Relaxed structures from a DFT study of interstitial Hf inside the layer in free-standing monolayer 1T-HfS2

They can include metastable forms and reference structures, such as a clean host or a free molecule. Learned potentials proposed many of the starting structures, and made any amorphous part.

A slab (Hf37S72), relaxed in HSE06:
109
Lattice="21.8967 0 0 -10.9484 18.9631 0 0 0 19" pbc="T T F"
S 10.982 16.874 7.536
S 1.798 1.053 7.581
S 5.486 1.06 7.551
S 9.14 1.06 7.581
S 12.793 1.07 7.622
S 16.434 1.085 7.64
S 3.631 4.212 7.592
S 7.313 4.224 7.58
S 10.975 4.229 7.626
S 1.808 7.365 7.63
S 5.472 7.373 7.593
S 9.148 7.383 7.622
S -0.015 10.527 7.636
S 3.644 10.528 7.601
S 7.315 10.537 7.605
S 10.982 10.528 7.639
S -1.841 13.685 7.631
S 1.816 13.694 7.601
S 5.486 13.702 7.604
S 9.168 13.674 7.601
S -7.312 16.832 7.582
S -3.66 16.84 7.594
S -0.002 16.854 7.595
S 3.659 16.869 7.606
S 7.303 16.905 7.601
S 20.082 1.061 7.658
S -0.009 4.205 7.653
S 14.62 4.226 7.673
S 18.253 4.213 7.692
S -1.829 7.368 7.674
S 12.795 7.387 7.673
S 16.429 7.378 7.696
S -3.657 10.535 7.675
S 14.6 10.541 7.693
S -5.486 13.691 7.655
S 12.785 13.701 7.659
Hf 9.098 15.787 8.855
Hf 7.276 -0.002 8.999
Hf 10.937 0.004 9.022
Hf 18.234 0.068 9.034
Hf 1.836 3.105 9.046
Hf 5.462 3.141 8.998
Hf 9.116 3.155 9.019
Hf 3.648 6.298 9.041
Hf 7.297 6.308 9.021
Hf 5.472 9.463 9.025
Hf 3.64 12.637 9.015
Hf 11.001 12.594 9.033
Hf -5.517 15.84 9.047
Hf -1.845 15.812 9.043
Hf 1.808 15.81 9.026
Hf -7.324 18.949 8.951
Hf 14.592 -0.001 9.069
Hf -1.79 3.135 9.094
Hf 12.769 3.158 9.077
Hf 16.424 3.183 9.118
Hf -3.631 6.32 9.118
Hf 0.013 6.303 9.098
Hf 10.945 6.317 9.077
Hf 14.605 6.324 9.118
Hf -5.465 9.498 9.118
Hf -1.823 9.483 9.096
Hf 1.823 9.473 9.053
Hf 9.12 9.475 9.068
Hf 12.794 9.47 9.118
Hf -0.008 12.645 9.054
Hf 7.286 12.62 9.053
Hf -7.304 12.685 9.095
Hf -3.658 12.663 9.099
Hf 5.449 15.801 9.054
Hf 12.703 15.863 9.102
Hf 10.965 18.872 9.1
S 7.296 2.105 10.44
S 7.34 14.772 10.424
S 0.025 2.06 10.529
S 3.684 2.112 10.452
S 10.934 2.1 10.475
S 14.593 2.096 10.517
S 18.261 2.076 10.542
S 1.849 5.247 10.49
S -1.807 5.253 10.539
S 5.484 5.26 10.452
S 9.111 5.258 10.474
S 12.764 5.262 10.522
S -3.638 8.434 10.547
S 0.019 8.431 10.513
S 3.662 8.426 10.47
S 7.288 8.421 10.47
S 10.936 8.428 10.517
S -5.478 11.611 10.54
S -1.812 11.602 10.514
S 1.838 11.596 10.472
S 5.471 11.59 10.463
S 9.113 11.584 10.474
S 12.753 11.615 10.542
S 3.65 14.745 10.464
S -7.327 14.794 10.531
S -3.655 14.78 10.492
S 0.005 14.76 10.471
S -5.453 17.937 10.454
S -1.826 17.922 10.453
S 1.813 17.903 10.471
S 5.466 17.902 10.474
S 16.429 5.265 10.559
S 14.599 8.434 10.559
S 10.851 14.694 10.588
S 9.03 17.852 10.589
S -8.935 18.02 10.57
Hf 11.04 16.906 11.464

A slab (Hf37S72, charge +2), relaxed in HSE06:
109
Lattice="21.8967 0 0 -10.9484 18.9631 0 0 0 19" pbc="T T F"
S 2.147 1.395 7.646
S 10.816 16.411 7.646
S -7.359 16.894 7.834
S 5.593 1.165 7.933
S 12.739 13.542 7.934
S -5.509 13.661 7.925
S -1.833 13.703 7.941
S -3.634 16.908 7.925
S 1.831 7.377 8.039
S -3.676 10.504 8.004
S -0.009 10.528 7.989
S 3.669 10.527 8.02
S 1.829 13.711 7.988
S 5.478 13.693 8.039
S 0.016 16.899 8.003
S 9.163 1.102 8.059
S 12.807 1.089 8.131
S 7.345 4.244 8.101
S 3.691 4.294 8.077
S -1.844 7.346 8.072
S 16.411 7.332 8.132
S 5.526 7.38 8.081
S 9.162 7.355 8.141
S 7.322 10.492 8.081
S 10.949 10.485 8.102
S 14.578 10.481 8.061
S 9.078 13.623 8.078
S 3.667 16.891 8.07
Hf -10.449 18.678 8.148
S -0.068 4.166 8.188
S 10.996 4.217 8.166
S 14.661 4.181 8.237
S 12.797 7.336 8.166
S 7.31 16.944 8.187
S 16.504 1.054 8.277
S 18.29 4.148 8.278
S 20.317 0.915 8.653
Hf 3.776 0.093 9.191
Hf 12.759 15.651 9.192
Hf -5.478 15.808 9.268
Hf 7.339 0.01 9.431
Hf -1.834 9.513 9.441
Hf 1.823 9.517 9.435
Hf 3.621 12.631 9.435
Hf 14.612 12.606 9.433
Hf -3.655 12.653 9.368
Hf -0.016 12.654 9.389
Hf -1.835 15.807 9.368
Hf 1.795 15.8 9.44
Hf 10.95 0.002 9.5
Hf 5.54 3.22 9.509
Hf 1.901 3.293 9.5
Hf 0.019 6.408 9.491
Hf 3.691 6.392 9.5
Hf -5.473 9.484 9.501
Hf 5.476 9.484 9.501
Hf 7.261 12.576 9.5
Hf 10.933 12.56 9.51
Hf 5.411 15.748 9.491
Hf 9.05 15.675 9.5
Hf 9.156 3.168 9.56
Hf 12.786 3.161 9.633
Hf 7.331 6.337 9.566
Hf 10.967 6.313 9.612
Hf 14.607 6.314 9.633
Hf -3.66 6.361 9.569
Hf 9.129 9.451 9.567
Hf 12.786 9.454 9.561
Hf 3.612 18.957 9.568
Hf 16.43 3.159 9.732
Hf -1.807 3.316 9.808
Hf 7.175 18.875 9.808
S -9.366 18.052 10.347
S -7.339 14.82 10.723
S -5.552 17.914 10.722
S 3.642 2.024 10.813
S -1.845 11.631 10.835
S -3.709 14.787 10.763
S -0.045 14.751 10.835
S 11.019 14.802 10.813
Hf 21.4 0.29 10.852
S 7.284 2.076 10.929
S 1.874 5.344 10.923
S -3.627 8.486 10.941
S 0.003 8.482 10.899
S 3.629 8.476 10.92
S -5.46 11.636 10.869
S 1.789 11.612 10.86
S 5.425 11.587 10.92
S 12.795 11.621 10.93
S 3.606 14.724 10.899
S 7.26 14.674 10.922
S -1.856 17.878 10.868
S 1.788 17.865 10.94
S 10.935 2.068 10.997
S 5.473 5.274 10.962
S 9.122 5.256 11.012
S 7.282 8.441 10.981
S 10.96 8.439 11.013
S 14.628 8.464 10.998
S 9.12 11.591 10.962
S 14.585 2.059 11.075
S 12.784 5.264 11.06
S 16.46 5.306 11.076
S -1.787 5.425 11.067
S 5.359 17.803 11.066
S 18.31 2.073 11.166
S 0.135 2.556 11.354
S 8.805 17.573 11.353

A slab (Hf37S72, charge +1, net moment 1 μB), relaxed in HSE06:
109
Lattice="21.8967 0 0 -10.9484 18.9631 0 0 0 19" pbc="T T F"
S 2.145 1.39 7.649
S 10.819 16.412 7.645
S -7.357 16.891 7.845
S 5.588 1.159 7.94
S 12.741 13.545 7.936
S -5.507 13.663 7.93
S -3.638 16.902 7.931
S 1.828 7.378 8.041
S -3.676 10.506 8.008
S -0.01 10.528 7.988
S 3.664 10.526 8.021
S -1.835 13.702 7.951
S 1.825 13.708 7.986
S 5.472 13.691 8.036
S 0.011 16.895 8.008
S 9.159 1.097 8.054
S 12.802 1.085 8.125
S 7.339 4.242 8.099
S 10.991 4.214 8.15
S 3.69 4.294 8.072
S -1.844 7.347 8.066
S 12.795 7.336 8.149
S 16.41 7.334 8.126
S 5.521 7.379 8.072
S 9.157 7.354 8.132
S 7.318 10.491 8.069
S 10.945 10.486 8.095
S 14.579 10.483 8.052
S 9.076 13.621 8.065
S 3.663 16.887 8.062
S -0.067 4.169 8.188
S 14.656 4.181 8.223
S 7.304 16.938 8.182
Hf -10.446 18.674 8.16
S 16.502 1.05 8.261
S 18.292 4.148 8.263
S 20.314 0.916 8.643
Hf 3.779 0.086 9.203
Hf 12.764 15.646 9.2
Hf -5.475 15.803 9.287
Hf 7.341 0.009 9.437
Hf -1.833 9.51 9.446
Hf 1.822 9.515 9.44
Hf -3.654 12.649 9.377
Hf 3.62 12.629 9.437
Hf 14.611 12.601 9.435
Hf -0.016 12.652 9.398
Hf -1.833 15.804 9.378
Hf 1.796 15.796 9.443
Hf 10.949 0 9.5
Hf 5.537 3.218 9.512
Hf 1.903 3.295 9.502
Hf 0.019 6.404 9.492
Hf 3.69 6.391 9.502
Hf -5.474 9.482 9.499
Hf 5.475 9.482 9.498
Hf 7.259 12.573 9.495
Hf 10.93 12.559 9.506
Hf 5.412 15.745 9.486
Hf 9.047 15.668 9.494
Hf 9.153 3.167 9.555
Hf 12.782 3.16 9.621
Hf 7.329 6.335 9.56
Hf 10.965 6.312 9.599
Hf 14.603 6.314 9.621
Hf -3.661 6.363 9.565
Hf 9.127 9.449 9.557
Hf 12.782 9.453 9.552
Hf 3.608 18.953 9.562
Hf 16.425 3.16 9.715
Hf -1.813 3.318 9.803
Hf 7.169 18.875 9.799
S -9.368 18.05 10.359
S -7.343 14.815 10.739
S -5.553 17.914 10.741
Hf 21.39 0.293 10.842
S 3.644 2.026 10.817
S -1.846 11.627 10.85
S -0.042 14.749 10.849
S -3.706 14.782 10.777
S 11.015 14.795 10.811
S 7.286 2.076 10.936
S 1.874 5.343 10.932
S -3.63 8.481 10.947
S 0.005 8.479 10.903
S 3.631 8.473 10.928
S -5.461 11.629 10.873
S 1.792 11.609 10.865
S 5.428 11.585 10.924
S 12.793 11.616 10.932
S 3.609 14.721 10.899
S 7.259 14.67 10.925
S -1.853 17.878 10.874
S 1.79 17.866 10.945
S 10.937 2.069 10.991
S 5.477 5.273 10.961
S 9.124 5.256 11.011
S 12.784 5.262 11.047
S 7.285 8.438 10.975
S 10.959 8.435 11.009
S 14.625 8.458 10.99
S 9.121 11.585 10.956
S 14.586 2.061 11.069
S 16.456 5.301 11.07
S -1.791 5.421 11.065
S 5.359 17.803 11.06
S 18.308 2.071 11.157
S 0.133 2.553 11.355
S 8.803 17.571 11.35

A slab (Hf37S72, charge +2), relaxed in rev-vdW-DF2:
109
Lattice="21.7761 0 0 -10.888 18.8586 0 0 0 19" pbc="T T F"
S 2.143 1.392 7.623
S 10.755 16.306 7.622
S -7.328 16.803 7.809
S 5.568 1.17 7.923
S -0.011 10.462 7.936
S 12.659 13.451 7.922
S -5.495 13.579 7.894
S -1.831 13.63 7.889
S 1.822 13.636 7.935
S -3.619 16.828 7.894
S -1.84 7.294 8.035
S 1.827 7.324 8.005
S -3.67 10.436 7.966
S 3.661 10.459 7.982
S 5.458 13.614 8.004
S 0.015 16.819 7.966
S 3.651 16.805 8.035
S 9.111 1.108 8.057
S 12.734 1.095 8.123
S 7.31 4.222 8.114
S 3.679 4.268 8.069
S 5.508 7.331 8.076
S 16.307 7.283 8.123
S 7.294 10.423 8.076
S 10.886 10.417 8.113
S 14.484 10.414 8.057
S 9.031 13.538 8.068
Hf -10.369 18.559 8.144
S -0.071 4.131 8.168
S 10.934 4.198 8.186
S 14.575 4.158 8.249
S 9.116 7.309 8.162
S 12.72 7.291 8.186
S 7.275 16.855 8.167
S 16.414 1.057 8.266
S 18.18 4.116 8.266
S 20.215 0.902 8.641
Hf 3.763 0.096 9.19
Hf 12.687 15.552 9.19
Hf -5.459 15.724 9.245
Hf -3.641 12.586 9.338
Hf -0.02 12.584 9.344
Hf -1.832 15.718 9.338
Hf 7.297 0.008 9.44
Hf -1.83 9.462 9.41
Hf 1.81 9.464 9.402
Hf 14.529 12.535 9.44
Hf 3.597 12.559 9.401
Hf 1.779 15.712 9.409
Hf 10.888 0 9.5
Hf 5.514 3.201 9.53
Hf 1.89 3.273 9.5
Hf 0.016 6.376 9.472
Hf 3.669 6.356 9.501
Hf -5.444 9.429 9.5
Hf 5.444 9.429 9.501
Hf 7.219 12.503 9.5
Hf 10.872 12.483 9.529
Hf 8.998 15.585 9.499
Hf 5.375 15.657 9.471
Hf 9.11 3.146 9.591
Hf -3.641 6.323 9.56
Hf 7.291 6.299 9.6
Hf 9.078 9.395 9.599
Hf 12.718 9.396 9.591
Hf 3.591 18.85 9.56
Hf 12.72 3.14 9.662
Hf 10.908 6.275 9.657
Hf 14.529 6.272 9.662
Hf 16.347 3.134 9.755
Hf -1.799 3.307 9.81
Hf 7.125 18.763 9.809
S -9.326 17.956 10.36
S -7.292 14.743 10.734
S -5.526 17.802 10.734
S 3.613 2.004 10.832
S 1.772 11.55 10.839
S -1.832 11.568 10.815
S -3.687 14.701 10.752
S -0.046 14.661 10.815
S 10.959 14.728 10.832
Hf 21.258 0.3 10.857
S 1.857 5.32 10.933
S -3.596 8.444 10.944
S 0.002 8.442 10.887
S 3.594 8.436 10.925
S 5.38 11.528 10.925
S -5.419 11.576 10.878
S 3.579 14.636 10.887
S 7.21 14.591 10.931
S -1.846 17.764 10.878
S 1.778 17.75 10.943
S 10.873 2.04 11.034
S 7.237 2.053 10.966
S 5.43 5.244 10.996
S 7.228 8.4 11.019
S 14.558 8.422 11.034
S 9.061 11.534 10.996
S 12.728 11.564 10.965
S 14.507 2.03 11.106
S 9.066 5.222 11.065
S 12.719 5.229 11.112
S 16.383 5.28 11.106
S -1.771 5.407 11.078
S 10.899 8.396 11.065
S 5.32 17.688 11.077
S 18.216 2.055 11.191
S 0.134 2.552 11.378
S 8.745 17.467 11.377

A slab (Hf37S72, charge +1, net moment 1 μB), relaxed in rev-vdW-DF2:
109
Lattice="21.7761 0 0 -10.888 18.8586 0 0 0 19" pbc="T T F"
S 2.159 1.361 7.587
S 10.791 16.316 7.587
S -7.271 16.773 7.774
S 5.582 1.156 7.885
S 12.68 13.448 7.883
S -5.464 13.567 7.892
S -1.811 13.621 7.916
S -3.592 16.811 7.891
S 9.121 1.099 8.036
S 1.804 7.318 8.029
S -3.65 10.433 7.985
S 14.499 10.413 8.037
S -0.002 10.459 7.973
S 3.649 10.468 8.004
S 1.831 13.635 7.972
S 5.454 13.641 8.027
S 0.03 16.807 7.983
S 12.737 1.089 8.119
S 3.635 4.243 8.062
S 7.299 4.22 8.075
S -1.833 7.292 8.07
S 5.482 7.333 8.068
S 9.105 7.318 8.122
S 16.316 7.288 8.121
S 7.281 10.448 8.068
S 10.885 10.431 8.074
S 9.033 13.592 8.061
S 3.659 16.804 8.067
S -0.106 4.124 8.184
S 10.928 4.199 8.151
S 14.566 4.165 8.231
S 12.718 7.298 8.152
S 7.266 16.894 8.183
Hf -10.424 18.596 8.165
S 16.402 1.063 8.282
S 18.172 4.128 8.283
S 20.153 0.942 8.661
Hf 3.764 0.076 9.149
Hf 12.708 15.564 9.146
Hf -5.444 15.718 9.243
Hf 7.298 0.007 9.42
Hf 1.822 9.446 9.443
Hf -1.818 9.451 9.442
Hf 14.533 12.538 9.419
Hf -3.628 12.581 9.359
Hf -0.002 12.576 9.384
Hf 3.621 12.561 9.442
Hf -1.819 15.714 9.358
Hf 1.797 15.712 9.44
Hf 10.889 0.002 9.498
Hf 1.822 3.155 9.5
Hf 5.482 3.188 9.479
Hf 0.02 6.342 9.52
Hf 3.639 6.302 9.499
Hf -5.443 9.431 9.5
Hf 5.445 9.43 9.498
Hf 10.871 12.52 9.477
Hf 7.251 12.559 9.497
Hf 5.408 15.675 9.517
Hf 9.068 15.706 9.497
Hf 12.709 3.149 9.639
Hf 9.093 3.151 9.556
Hf -3.642 6.324 9.58
Hf 7.269 6.301 9.554
Hf 10.892 6.286 9.613
Hf 14.518 6.281 9.64
Hf 9.068 9.416 9.553
Hf 12.708 9.411 9.556
Hf 3.593 18.855 9.578
Hf 16.335 3.144 9.756
Hf 7.126 18.788 9.85
Hf -1.816 3.3 9.851
S -9.262 17.92 10.336
S -7.283 14.736 10.715
S -5.511 17.8 10.716
Hf 21.318 0.271 10.832
S 3.624 1.969 10.815
S -1.827 11.565 10.847
S -3.675 14.698 10.768
S -0.037 14.664 10.846
S 10.996 14.739 10.812
S 7.231 2.059 10.929
S 1.858 5.271 10.936
S 0.006 8.432 10.923
S 3.61 8.415 10.928
S 1.786 11.544 10.874
S 5.408 11.53 10.928
S -5.426 11.575 10.878
S 12.722 11.571 10.928
S 3.592 14.643 10.921
S 7.255 14.619 10.933
S -1.846 17.774 10.878
S 10.86 2.055 11.013
S 5.436 5.222 10.968
S 9.059 5.228 11.024
S -3.609 8.45 10.962
S 7.241 8.394 10.992
S 10.892 8.403 11.024
S 14.54 8.429 11.014
S 9.086 11.544 10.967
S 1.77 17.763 10.961
S 14.482 2.051 11.106
S 12.7 5.242 11.082
S 16.354 5.295 11.107
S -1.79 5.414 11.115
S 5.309 17.706 11.112
S 18.161 2.09 11.223
S 0.099 2.55 11.413
S 8.735 17.503 11.407

A slab (Hf37S72, net moment 2 μB), relaxed in rev-vdW-DF2:
109
Lattice="21.7761 0 0 -10.888 18.8586 0 0 0 19" pbc="T T F"
S 2.163 1.359 7.592
S 10.794 16.316 7.595
S -7.27 16.774 7.795
S 5.58 1.15 7.894
S 12.683 13.456 7.893
S -5.46 13.573 7.905
S -1.812 13.621 7.938
S -3.594 16.805 7.905
S 9.118 1.093 8.03
S 1.802 7.324 8.034
S -3.647 10.441 7.996
S 14.503 10.421 8.03
S -0.003 10.464 7.984
S 3.643 10.471 8.014
S 1.827 13.633 7.984
S 5.448 13.638 8.033
S 0.024 16.801 7.996
S 12.732 1.083 8.11
S 3.637 4.247 8.055
S 7.294 4.219 8.068
S 10.925 4.197 8.128
S -1.831 7.3 8.066
S 5.478 7.336 8.061
S 9.1 7.321 8.108
S 12.719 7.303 8.128
S 16.318 7.295 8.111
S 10.883 10.436 8.068
S 7.276 10.45 8.06
S 9.031 13.59 8.056
S 3.653 16.799 8.065
S -0.101 4.131 8.179
S 14.564 4.167 8.209
S 7.262 16.885 8.18
Hf -10.415 18.593 8.177
S 16.401 1.057 8.259
S 18.175 4.132 8.259
S 20.152 0.94 8.645
Hf 3.769 0.074 9.167
Hf 12.713 15.563 9.165
Hf -5.441 15.717 9.271
Hf 7.3 0.009 9.429
Hf 14.533 12.536 9.428
Hf -3.627 12.579 9.38
Hf -0.003 12.576 9.408
Hf -1.817 15.714 9.38
Hf 10.889 0.002 9.5
Hf 1.823 3.157 9.5
Hf 5.48 3.189 9.48
Hf 9.092 3.152 9.546
Hf 0.022 6.34 9.52
Hf 3.639 6.302 9.5
Hf 7.27 6.301 9.543
Hf -5.442 9.431 9.5
Hf -1.816 9.45 9.454
Hf 1.822 9.446 9.456
Hf 5.444 9.43 9.5
Hf 9.068 9.416 9.543
Hf 12.707 9.412 9.546
Hf 10.869 12.522 9.481
Hf 3.62 12.561 9.456
Hf 7.25 12.557 9.5
Hf 1.798 15.71 9.454
Hf 5.41 15.674 9.518
Hf 9.066 15.703 9.5
Hf 12.708 3.149 9.62
Hf -3.642 6.327 9.572
Hf 10.893 6.285 9.592
Hf 14.518 6.283 9.62
Hf 3.59 18.854 9.571
Hf 16.332 3.146 9.729
Hf -1.821 3.301 9.833
Hf 7.122 18.791 9.834
S -9.262 17.922 10.355
S -7.285 14.732 10.741
S -5.509 17.806 10.741
Hf 21.31 0.277 10.823
S 3.628 1.978 10.821
S -3.673 14.696 10.791
S 10.992 14.732 10.819
S 7.237 2.064 10.935
S 1.86 5.273 10.945
S 0.007 8.426 10.932
S 3.614 8.412 10.939
S 1.79 11.541 10.892
S 5.413 11.526 10.939
S -5.428 11.568 10.889
S -1.828 11.56 10.871
S 12.721 11.563 10.934
S 3.597 14.643 10.931
S 7.254 14.616 10.943
S -0.035 14.666 10.871
S -1.841 17.779 10.889
S 10.866 2.062 11.004
S 5.442 5.223 10.966
S 9.064 5.23 11.016
S -3.612 8.443 10.97
S 7.247 8.391 10.986
S 10.893 8.398 11.016
S 14.538 8.421 11.004
S 9.087 11.537 10.966
S 1.774 17.77 10.969
S 14.485 2.058 11.094
S 12.702 5.241 11.062
S 16.351 5.29 11.095
S -1.793 5.407 11.106
S 5.311 17.712 11.106
S 18.161 2.091 11.205
S 0.095 2.553 11.408
S 8.733 17.506 11.404
